Relaxed structures from a DFT study of randomly placed interstitial O atoms in Cu (Fm-3m); 2.9 per 100 lattice sites

They can include metastable forms, forms that only their symmetry keeps from distorting, and reference structures, such as a clean host or a free molecule. Many lattices were held, and may come from another functional. Learned potentials proposed many of the starting structures, and made any amorphous part.

A periodic cell (208 Cu and 6 O atoms), relaxed in PBEsol with the lattice free:
214
Lattice="3.586 -8.9995 9.0084 3.5831 -7.1976 -10.8069 12.5892 5.418 0.003" pbc="T T T"
Cu 16.151 -1.801 -10.781
Cu 5.382 -7.213 -8.998
Cu 10.779 -5.561 -9.003
Cu 7.192 -5.42 -8.989
Cu 8.815 -3.592 -8.985
O 10.773 -3.588 -9.007
Cu 12.729 -3.578 -9.01
Cu 16.148 -3.577 -8.999
Cu 14.38 -1.757 -8.997
Cu 16.134 -5.41 -7.253
Cu 5.373 -8.978 -7.246
Cu 9.005 -8.975 -7.225
Cu 3.585 -7.168 -7.225
Cu 7.189 -7.187 -7.226
Cu 10.789 -7.21 -7.192
Cu 5.398 -5.393 -7.212
Cu 8.97 -5.417 -7.183
Cu 12.588 -5.414 -7.193
Cu 7.179 -3.603 -7.176
Cu 14.361 -3.586 -7.213
Cu 12.579 -1.777 -7.201
Cu 14.393 0.036 -7.213
Cu 10.769 -3.601 -7.038
Cu 16.156 -3.568 -5.584
Cu 12.563 0.04 -5.556
Cu 5.203 -10.856 -5.451
O 7.167 -10.795 -5.387
Cu 9.148 -10.761 -5.424
Cu 10.805 -8.958 -5.403
Cu 7.205 -8.822 -5.413
Cu 5.397 -7.152 -5.426
Cu 9.01 -7.177 -5.399
Cu 12.581 -7.195 -5.404
Cu 16.127 -7.236 -5.427
Cu 3.61 -5.375 -5.43
Cu 7.192 -5.395 -5.4
Cu 10.782 -5.417 -5.388
Cu 14.361 -5.422 -5.422
Cu 5.41 -3.607 -5.404
Cu 8.962 -3.604 -5.382
Cu 12.583 -3.607 -5.41
Cu 7.186 -1.804 -5.392
Cu 10.74 -1.784 -5.4
Cu 14.379 -1.767 -5.43
Cu 9.031 -12.444 -3.58
Cu 10.811 -10.753 -3.595
Cu 14.356 -10.752 -3.617
Cu 9.007 -8.962 -3.582
Cu 12.569 -8.972 -3.601
Cu 16.142 -8.988 -3.601
Cu 10.781 -7.184 -3.597
Cu 14.338 -7.214 -3.598
Cu 17.934 -7.222 -3.571
Cu 7.226 -7.138 -3.581
Cu 3.61 -7.042 -3.586
Cu 16.133 -5.567 -3.575
Cu 5.416 -5.369 -3.593
Cu 8.996 -5.387 -3.596
Cu 12.558 -5.417 -3.599
Cu 3.635 -3.584 -3.593
Cu 7.191 -3.604 -3.597
Cu 10.76 -3.613 -3.603
Cu 14.245 -3.628 -3.588
O 16.22 -3.596 -3.615
Cu 12.549 -1.939 -3.592
Cu 5.426 -1.814 -3.594
Cu 8.959 -1.819 -3.598
Cu 7.201 -0.003 -3.6
Cu 10.586 0.02 -3.598
O 12.554 0.014 -3.59
Cu 14.522 0.079 -3.587
Cu 12.561 1.982 -3.594
Cu 5.572 -8.936 -3.536
Cu 7.19 -10.805 -3.411
Cu 14.358 -12.572 -1.961
Cu 7.174 -12.617 -1.757
Cu 10.792 -12.575 -1.796
Cu 5.372 -10.841 -1.764
Cu 9.02 -10.773 -1.763
Cu 12.553 -10.751 -1.812
Cu 16.159 -10.754 -1.805
Cu 7.251 -8.959 -1.765
Cu 10.778 -8.966 -1.793
Cu 14.351 -8.967 -1.803
Cu 17.944 -8.993 -1.765
Cu 9.005 -7.166 -1.792
Cu 12.553 -7.188 -1.796
Cu 16.144 -7.22 -1.766
Cu 5.419 -7.13 -1.77
Cu 3.605 -5.357 -1.759
Cu 7.21 -5.367 -1.793
Cu 10.777 -5.39 -1.801
Cu 14.331 -5.427 -1.772
Cu 1.807 -3.563 -1.759
Cu 5.413 -3.59 -1.787
Cu 8.991 -3.596 -1.802
Cu 12.548 -3.61 -1.774
Cu 3.634 -1.823 -1.786
Cu 7.202 -1.81 -1.799
Cu 10.747 -1.805 -1.782
Cu 14.361 -1.769 -1.754
Cu 5.431 -0.03 -1.805
Cu 8.954 0.002 -1.784
Cu 10.748 1.836 -1.783
Cu 12.552 3.62 -1.776
Cu 8.979 -14.403 -1.633
Cu 16.121 -3.586 -1.637
Cu 12.562 0.036 -1.618
Cu 5.427 -8.99 -0.151
Cu 7.171 -14.401 0.02
Cu 9.004 -12.587 0.024
Cu 7.223 -10.81 -0.006
Cu 10.768 -10.766 0.016
Cu 14.338 -10.616 0.012
Cu 9.017 -8.974 0.002
Cu 12.529 -8.961 0.011
Cu 16.161 -8.972 0.02
Cu 3.573 -7.157 0.006
Cu 7.237 -7.151 -0.002
Cu 10.772 -7.172 0.006
Cu 14.332 -7.202 0.013
Cu 17.964 -7.208 0.004
Cu 9.005 -5.368 0.003
Cu 12.548 -5.4 0.006
Cu 16.134 -5.427 0.002
Cu 5.411 -5.349 -0.003
Cu 3.601 -3.586 0.018
Cu 7.213 -3.581 -0.001
Cu 10.779 -3.595 0.004
Cu 14.311 -3.597 0.01
Cu 1.786 -1.807 0.03
Cu 5.414 -1.808 0.002
Cu 8.989 -1.802 0.001
Cu 12.552 -1.8 0.017
Cu 3.624 -0.029 0.009
Cu 7.194 -0.024 -0.013
Cu 10.748 0.006 0.013
Cu 14.38 0.036 0.026
Cu 5.404 1.779 0.003
Cu 8.983 1.794 -0.015
Cu 12.565 1.839 0.029
Cu 10.781 3.622 -0.008
Cu 7.212 -12.606 1.795
Cu 5.392 -10.95 1.778
Cu 9.008 -10.811 1.808
Cu 12.529 -10.77 1.829
O 5.375 -8.97 1.816
Cu 7.362 -8.991 1.801
Cu 10.763 -8.978 1.812
Cu 14.321 -8.961 1.815
Cu 9.016 -7.161 1.806
Cu 12.535 -7.178 1.809
Cu 16.136 -7.175 1.79
Cu 5.416 -7.016 1.78
Cu 3.571 -5.387 1.785
Cu 7.237 -5.355 1.795
Cu 10.78 -5.375 1.803
Cu 14.319 -5.41 1.798
Cu 1.765 -3.597 1.784
Cu 5.423 -3.582 1.784
Cu 9.002 -3.576 1.798
Cu 12.555 -3.593 1.805
Cu 15.997 -3.604 1.782
Cu 3.602 -1.79 1.784
Cu 7.207 -1.792 1.795
Cu 10.778 -1.798 1.797
Cu 14.34 -1.777 1.787
Cu 5.392 -0.02 1.798
Cu 9.001 -0.019 1.797
Cu 12.557 0.005 1.78
Cu 10.78 1.79 1.791
Cu 3.589 -3.587 3.44
Cu 5.401 -12.586 3.597
Cu 7.232 -10.828 3.616
Cu 9.021 -9.001 3.619
Cu 12.529 -8.98 3.594
Cu 3.551 -7.222 3.568
Cu 7.248 -7.178 3.598
Cu 10.776 -7.177 3.608
Cu 14.315 -7.161 3.593
Cu 5.422 -5.363 3.575
Cu 9.012 -5.37 3.597
Cu 12.541 -5.377 3.608
Cu 16.134 -5.39 3.59
Cu 7.229 -3.568 3.577
Cu 10.774 -3.583 3.601
Cu 14.331 -3.596 3.595
Cu 8.997 -1.787 3.597
Cu 12.55 -1.798 3.585
Cu 10.776 -0.008 3.581
Cu 14.335 -0.017 3.553
Cu 5.408 -9.068 3.763
Cu 5.414 -7.175 5.236
Cu 5.41 -10.838 5.418
Cu 7.242 -9.026 5.405
Cu 9.025 -7.195 5.386
Cu 12.531 -7.163 5.41
Cu 3.535 -5.561 5.364
Cu 7.245 -5.378 5.374
Cu 10.768 -5.371 5.408
Cu 14.323 -5.367 5.403
Cu 8.994 -3.568 5.395
Cu 12.55 -3.579 5.394
Cu 16.134 -3.617 5.396
Cu 10.768 -1.79 5.394
Cu 14.327 -1.823 5.379
Cu 5.393 -9.178 7.207
Cu 3.416 -7.242 7.216
O 5.388 -7.214 7.211
Cu 7.363 -7.205 7.188
Cu 10.767 -7.205 7.195
Cu 8.991 -5.363 7.186
Cu 12.563 -5.376 7.191
Cu 14.333 -3.601 7.211

A periodic cell (208 Cu and 6 O atoms), relaxed in PBEsol with the lattice free:
214
Lattice="3.5765 -7.2191 -10.8005 -10.8003 3.5933 -7.213 7.1939 10.8168 -3.5785" pbc="T T T"
Cu -3.631 1.729 -19.764
Cu -1.786 3.374 -19.771
O -1.816 5.343 -19.813
Cu 0.161 5.382 -19.789
Cu -5.392 -1.803 -17.991
Cu -3.624 -0.017 -17.985
Cu -1.811 1.744 -17.955
Cu -3.632 3.552 -17.972
Cu -0.001 3.553 -17.971
Cu 1.789 5.385 -17.973
Cu 0.011 7.2 -17.97
Cu -1.811 5.378 -17.833
Cu -5.396 -3.601 -16.206
Cu -7.168 -1.802 -16.191
Cu -3.629 -1.805 -16.198
Cu -5.414 -0.007 -16.192
Cu -1.835 -0.019 -16.189
Cu -3.626 1.777 -16.192
Cu -0.016 1.771 -16.189
Cu 3.54 1.793 -16.204
Cu -1.821 3.56 -16.188
Cu 1.771 3.577 -16.197
Cu 5.307 3.598 -16.222
Cu -3.632 5.374 -16.178
Cu -0.004 5.382 -16.183
Cu 3.534 5.401 -16.21
Cu -1.801 7.201 -16.18
Cu 1.769 7.196 -16.197
Cu -0.01 8.998 -16.196
Cu 5.326 5.426 -14.534
Cu -3.646 -3.608 -14.42
Cu -0.064 -3.587 -14.443
Cu -5.42 -1.81 -14.41
Cu -1.844 -1.808 -14.425
Cu 1.765 -1.797 -14.435
Cu -7.195 -0.007 -14.404
Cu -3.639 -0.008 -14.413
Cu -0.027 -0.026 -14.426
Cu 3.561 -0.025 -14.396
Cu -5.422 1.801 -14.414
Cu -1.844 1.787 -14.424
Cu 1.784 1.771 -14.411
Cu 5.327 1.787 -14.408
Cu -3.625 3.592 -14.414
Cu -0.024 3.592 -14.418
Cu 3.535 3.583 -14.409
Cu 7.155 3.607 -14.394
Cu -5.404 5.386 -14.405
Cu -1.815 5.388 -14.42
Cu 1.751 5.395 -14.417
Cu -3.593 7.18 -14.406
Cu -0.022 7.189 -14.403
Cu 3.532 7.217 -14.413
Cu -1.789 8.986 -14.402
Cu 1.74 8.993 -14.411
Cu -0.027 1.781 -12.755
Cu -0.189 -5.4 -12.671
Cu -3.657 1.819 -12.651
O 1.776 -5.394 -12.626
Cu -1.86 -3.587 -12.644
Cu 1.786 -3.43 -12.625
Cu -3.646 -1.828 -12.643
Cu -0.047 -1.809 -12.645
Cu 3.6 -1.803 -12.6
Cu -8.971 -0.014 -12.613
Cu -5.445 -0.008 -12.637
Cu -1.835 -0.021 -12.648
Cu 1.793 -0.045 -12.615
Cu 5.341 -0.038 -12.56
Cu -7.19 1.802 -12.613
Cu 3.56 1.757 -12.599
Cu 7.019 1.773 -12.553
Cu 5.331 3.447 -12.565
Cu -5.419 3.619 -12.619
Cu -1.838 3.623 -12.641
Cu 1.768 3.579 -12.606
Cu 9.016 3.718 -12.55
Cu -3.614 5.399 -12.622
Cu -0.025 5.398 -12.623
Cu 3.387 5.412 -12.587
O 5.349 5.403 -12.573
Cu -5.376 7.179 -12.62
Cu -1.803 7.178 -12.611
Cu 1.721 7.202 -12.583
Cu 5.402 7.373 -12.562
Cu 3.513 8.87 -12.564
Cu -3.556 8.957 -12.614
Cu -0.045 8.976 -12.593
Cu -1.782 10.79 -12.606
Cu 7.315 5.44 -12.544
Cu -3.656 -0.022 -10.984
Cu -0.016 -3.569 -10.814
Cu 3.62 -3.588 -10.782
Cu -1.842 -1.822 -10.84
Cu 1.821 -1.818 -10.778
Cu 5.382 -1.816 -10.773
Cu 0.003 -0.188 -10.813
Cu -7.217 -0.011 -10.831
Cu 3.593 -0.041 -10.771
Cu -8.964 1.796 -10.832
Cu -5.432 1.824 -10.826
Cu -2.008 1.848 -10.846
O -0.053 1.785 -10.767
Cu 1.927 1.765 -10.78
Cu -7.188 3.62 -10.817
Cu 3.565 3.596 -10.756
Cu -3.655 3.656 -10.823
Cu -0.036 3.755 -10.793
Cu -5.415 5.422 -10.808
Cu -1.837 5.412 -10.803
Cu 1.761 5.409 -10.762
Cu -3.595 7.175 -10.806
Cu -0.038 7.18 -10.789
Cu -5.361 8.943 -10.806
Cu -1.801 8.963 -10.798
Cu 1.734 8.984 -10.76
Cu -3.535 10.763 -10.8
Cu -0.043 10.796 -10.777
Cu -1.769 12.607 -10.813
Cu 1.828 -5.379 -10.67
Cu 5.353 1.772 -10.74
Cu 7.183 3.59 -10.732
Cu 9.016 5.415 -10.74
Cu 3.557 7.203 -10.738
Cu 7.221 7.222 -10.734
Cu 5.394 5.404 -10.601
Cu 1.827 -3.582 -8.967
Cu 0.053 -1.83 -8.96
Cu 3.597 -1.808 -8.976
Cu -5.575 -0.017 -9.005
O -3.584 0.034 -9.015
Cu 1.812 -0.024 -8.961
Cu 5.383 -0.017 -8.983
Cu -7.212 1.815 -9.02
Cu 3.594 1.785 -8.96
Cu -3.66 2.003 -8.974
Cu -8.953 3.595 -9.031
Cu -5.454 3.646 -9
Cu -1.83 3.647 -8.963
Cu 1.787 3.602 -8.965
Cu 5.389 3.575 -8.958
Cu -7.207 5.424 -9.006
Cu -3.627 5.416 -8.991
Cu -0.03 5.413 -8.972
Cu 3.565 5.383 -8.972
Cu 7.229 5.4 -8.963
Cu -5.398 7.195 -8.987
Cu -1.821 7.181 -8.988
Cu 1.748 7.197 -8.988
Cu 5.417 7.213 -8.958
Cu -3.569 8.954 -8.987
Cu -0.042 8.983 -8.991
Cu 3.569 9.004 -8.976
Cu -1.791 10.768 -8.99
Cu 1.722 10.812 -8.984
Cu -0.041 12.617 -8.987
Cu -1.64 -0.068 -8.934
Cu -0.001 1.807 -8.795
Cu 3.575 7.203 -7.331
Cu 3.553 10.828 -7.254
Cu 1.829 -1.809 -7.167
Cu 3.602 0.003 -7.186
Cu -5.461 1.82 -7.19
Cu 1.826 1.8 -7.166
Cu -10.724 3.604 -7.223
Cu -7.209 3.621 -7.205
Cu -3.644 3.645 -7.173
Cu -0.016 3.627 -7.171
Cu 3.601 3.581 -7.201
Cu -5.423 5.423 -7.192
Cu -1.823 5.416 -7.187
Cu 1.771 5.389 -7.196
Cu 5.427 5.38 -7.211
Cu -3.609 7.19 -7.185
Cu -0.036 7.199 -7.205
Cu 7.256 7.197 -7.213
Cu -1.814 8.984 -7.186
Cu 1.743 9.019 -7.217
Cu 5.425 8.999 -7.221
Cu -0.038 10.802 -7.2
Cu 1.73 12.629 -7.224
Cu -1.793 -1.824 -7.14
Cu 0.036 -0.028 -7.14
Cu -1.828 1.821 -7.143
Cu -3.645 -0.013 -7.039
Cu 5.454 10.688 -5.459
Cu 0.037 -1.808 -5.385
Cu -1.786 -0.022 -5.403
Cu 1.838 0.004 -5.395
Cu -3.659 1.834 -5.412
Cu 0.027 1.807 -5.418
Cu 3.611 1.815 -5.394
Cu -5.441 3.62 -5.409
Cu -1.821 3.643 -5.417
Cu 1.79 3.595 -5.398
Cu 3.605 5.238 -5.407
Cu -3.623 5.419 -5.408
Cu -0.021 5.399 -5.4
Cu -1.809 7.203 -5.401
Cu 1.647 7.205 -5.408
O 3.643 7.216 -5.354
Cu 5.608 7.166 -5.418
Cu 7.283 9.011 -5.42
Cu 3.538 9.179 -5.438
Cu -1.806 1.815 -3.795
Cu 5.46 9.022 -3.752
Cu 0.053 0 -3.643
Cu 1.83 1.812 -3.624
Cu 0.012 3.619 -3.627
Cu 3.607 3.597 -3.581
Cu 1.783 5.384 -3.584
Cu 3.571 7.142 -3.41
Cu 0.18 1.809 -1.81
Cu 1.819 3.62 -1.792

A periodic cell (208 Cu and 6 O atoms), relaxed in PBEsol with the lattice free:
214
Lattice="0.0102 7.162 10.7444 0.0221 -10.7511 7.1683 14.5387 -0.0139 0.0226" pbc="T T T"
Cu 0.022 -1.819 1.751
Cu 3.659 -1.804 1.791
Cu 7.255 -1.814 1.79
Cu 10.894 -1.821 1.784
Cu 1.857 -0.004 1.766
Cu 5.457 -0.018 1.774
Cu 9.05 -0.014 1.781
Cu 12.7 -0.038 1.755
Cu 12.522 1.805 3.374
Cu 9.072 -1.844 3.535
Cu 12.723 -1.842 3.545
Cu 0.043 -0.164 3.535
Cu 10.882 -0.056 3.516
Cu 7.223 -0.02 3.536
Cu 9.033 1.794 3.5
Cu 0.016 -3.585 3.554
Cu 3.656 -3.601 3.574
Cu 7.269 -3.608 3.568
Cu 10.911 -3.609 3.563
Cu 1.86 -1.82 3.552
Cu 5.46 -1.822 3.571
Cu 3.678 -0.039 3.57
O 0.003 1.808 3.592
Cu 2.003 1.759 3.594
Cu 5.448 1.777 3.563
Cu 9.042 -0.034 5.16
Cu 1.839 -7.174 5.347
Cu 3.672 -5.379 5.346
Cu 1.841 -3.573 5.333
Cu 9.087 -3.621 5.325
Cu 7.255 -1.829 5.344
Cu 10.901 -1.837 5.34
Cu 7.218 1.779 5.328
Cu 10.756 1.782 5.27
Cu 5.476 -7.163 5.37
Cu 9.087 -7.156 5.373
Cu 12.712 -7.161 5.387
Cu 7.284 -5.383 5.357
Cu 10.901 -5.37 5.359
Cu 14.533 -5.374 5.356
Cu 5.467 -3.603 5.354
Cu 12.733 -3.587 5.355
Cu 0.045 -1.823 5.364
Cu 3.669 -1.825 5.359
Cu 12.744 -0.183 5.359
Cu 1.899 -0.067 5.384
Cu 5.448 -0.031 5.35
Cu 3.68 1.762 5.392
O 12.725 1.799 5.412
Cu 1.915 3.571 5.416
Cu 0.226 1.732 5.569
Cu 1.843 -5.364 6.984
Cu 1.864 -8.977 7.12
Cu 3.681 -7.173 7.13
Cu 14.537 -7.152 7.134
Cu 10.876 -7.135 7.149
Cu 5.477 -5.373 7.135
Cu 12.703 -5.352 7.129
Cu 0.017 -3.568 7.131
Cu 3.666 -3.582 7.142
Cu 10.924 -3.598 7.147
Cu 7.274 -10.754 7.179
Cu 10.895 -10.753 7.189
Cu 0.031 -10.744 7.167
Cu 5.483 -8.955 7.155
Cu 9.065 -8.942 7.173
Cu 12.698 -8.948 7.168
Cu 7.279 -7.144 7.154
Cu 9.085 -5.355 7.155
Cu 7.254 -3.616 7.151
Cu 9.076 -2.006 7.15
Cu 1.858 -1.799 7.153
Cu 5.46 -1.834 7.159
Cu 12.762 -1.845 7.183
Cu 0.056 -0.064 7.216
O 9.128 -0.059 7.155
Cu 11.103 -0.052 7.229
Cu 3.686 -0.047 7.181
Cu 7.114 -0.023 7.165
Cu 1.941 1.73 7.245
Cu 5.429 1.763 7.185
Cu 9.077 1.791 7.19
Cu 3.698 3.555 7.206
Cu 7.091 3.571 7.19
O 9.102 3.649 7.163
Cu 0.111 3.409 7.29
Cu 11.075 3.551 7.29
Cu 12.789 1.744 7.398
Cu 14.541 -8.96 8.801
Cu 3.712 -8.988 8.93
Cu 7.264 -8.956 8.931
Cu 10.84 -8.945 8.889
Cu 1.903 -7.343 8.92
Cu 5.485 -7.173 8.934
Cu 9.061 -7.129 8.932
Cu 12.675 -7.127 8.896
Cu 7.264 -5.361 8.947
Cu 10.889 -5.341 8.937
Cu 14.375 -5.34 8.923
O 1.81 -5.395 8.958
Cu 3.809 -5.364 8.951
Cu 5.482 -3.571 8.962
Cu 9.082 -3.599 8.976
Cu 12.704 -3.556 8.963
Cu 1.857 -3.427 8.971
Cu 0.019 -1.797 8.975
Cu 3.686 -1.797 8.976
Cu 7.27 -1.814 8.976
Cu 10.913 -1.823 8.993
Cu 1.872 -0.057 8.997
Cu 5.46 -0.029 8.999
Cu 0.084 1.72 9.039
Cu 3.676 1.749 9.012
Cu 7.236 1.768 9.023
Cu 1.903 3.551 9.028
Cu 5.451 3.559 9.016
Cu 3.683 5.366 9
Cu 7.255 5.373 8.998
Cu 10.896 5.383 9.033
Cu 12.769 -0.066 9.05
Cu 10.945 1.75 9.079
Cu 12.765 3.56 9.07
Cu 9.09 -0.021 9.155
Cu 9.084 3.557 9.171
Cu 0.037 5.357 9.154
Cu 7.242 -7.159 10.71
Cu 10.866 -7.107 10.682
Cu 14.536 -7.01 10.735
Cu 9.064 -5.331 10.729
Cu 12.676 -5.318 10.733
Cu 3.716 -7.172 10.757
Cu 5.491 -5.359 10.763
Cu 3.689 -3.562 10.78
Cu 7.274 -3.572 10.76
Cu 10.888 -3.567 10.763
Cu 14.553 -3.557 10.765
Cu 1.856 -1.789 10.801
Cu 5.475 -1.8 10.776
Cu 9.086 -1.816 10.789
Cu 12.736 -1.822 10.794
Cu 0.041 -0.032 10.788
Cu 3.665 -0.029 10.789
Cu 7.261 -0.022 10.796
Cu 10.938 -0.043 10.811
Cu 1.866 1.743 10.787
Cu 12.768 1.746 10.804
Cu 5.459 1.762 10.795
Cu 9.093 1.756 10.828
Cu 0.054 3.53 10.789
Cu 3.666 3.555 10.788
Cu 7.256 3.557 10.797
Cu 10.932 3.557 10.804
Cu 1.876 5.367 10.78
Cu 5.466 5.357 10.764
Cu 9.076 5.379 10.791
Cu 12.72 5.352 10.79
Cu 1.917 -5.356 10.927
Cu 9.05 -7.153 12.346
Cu 14.529 -5.319 12.43
Cu 5.473 -7.173 12.533
Cu 12.658 -6.992 12.526
Cu 7.262 -5.353 12.548
Cu 10.866 -5.32 12.541
Cu 9.075 -3.547 12.546
Cu 12.747 3.542 12.546
Cu 1.857 3.552 12.548
Cu 9.095 3.554 12.543
Cu 3.728 -5.364 12.572
Cu 5.487 -3.569 12.561
Cu 12.707 -3.557 12.563
Cu 1.869 -3.547 12.581
Cu 0.021 -1.785 12.55
Cu 3.674 -1.793 12.573
Cu 7.276 -1.791 12.566
Cu 10.912 -1.801 12.573
Cu 1.847 -0.015 12.575
Cu 5.468 -0.017 12.565
Cu 9.101 -0.03 12.569
Cu 12.747 -0.027 12.573
Cu 0.035 1.764 12.562
Cu 3.659 1.766 12.566
Cu 7.277 1.764 12.564
Cu 10.931 1.758 12.556
Cu 5.465 3.558 12.551
Cu 3.668 -0.009 14.341
Cu 7.289 -0.013 14.338
Cu 10.918 -0.015 14.343
Cu 1.843 1.778 14.333
Cu 5.478 1.772 14.329
Cu 9.105 1.768 14.312
Cu 12.738 1.774 14.339
O 0.055 -5.408 14.355
Cu 2.041 -5.382 14.369
Cu 5.473 -5.355 14.367
Cu 12.596 -5.31 14.382
Cu 9.08 -5.163 14.37
Cu 3.697 -3.561 14.361
Cu 7.258 -3.553 14.363
Cu 10.908 -3.532 14.379
Cu 14.55 -3.437 14.38
Cu 1.861 -1.781 14.355
Cu 5.482 -1.786 14.353
Cu 9.092 -1.792 14.358
Cu 12.72 -1.784 14.373
Cu 14.554 -0.027 14.364
Cu 1.876 -3.584 16.137
Cu 5.489 -3.579 16.148
Cu 3.682 -1.791 16.123
Cu 7.289 -1.78 16.139
Cu 9.091 -3.555 16.181
Cu 12.727 -3.572 16.186
Cu 10.903 -1.779 16.158
Cu 14.558 -1.786 16.172
Cu 3.691 -3.592 17.907
